Relaxed structures from a DFT study of the gas-phase reaction Si(CH3)3(NHSi(CH3)3) + SiH(OSiH3)3 → Si(CH3)3(Si(OSiH3)3) + Si(CH3)3(NH2); second reactant: a molecular model of a hydride, surface modeled: silica

They can include metastable forms and fragments. Learned potentials proposed many of the starting structures.

A free molecule (3 C, 18 H, 3 O and 5 Si atoms, singlet), relaxed in ωB97X-D3(BJ):
29
pbc="F F F"
C -0.101 -2.865 1.188
H -1.011 -2.61 1.754
H -0.113 -3.951 0.996
H 0.768 -2.642 1.827
Si -0.017 -1.903 -0.418
C -1.523 -2.257 -1.477
H -1.574 -3.326 -1.742
H -2.45 -1.994 -0.945
H -1.493 -1.676 -2.413
C 1.556 -2.316 -1.351
H 2.446 -2.087 -0.744
H 1.588 -3.386 -1.612
H 1.624 -1.735 -2.284
Si 0.007 0.359 0.084
O -1.34 0.8 0.914
Si -1.676 1.842 2.138
H -0.576 2.83 2.3
H -1.841 1.089 3.406
H -2.935 2.56 1.822
O 0.072 1.272 -1.281
Si -0.615 2.68 -1.774
H -1.78 2.392 -2.648
H 0.393 3.459 -2.535
H -1.071 3.477 -0.605
O 1.31 0.751 1.004
Si 2.349 2.021 1.078
H 2.633 2.321 2.502
H 3.616 1.674 0.384
H 1.756 3.221 0.432
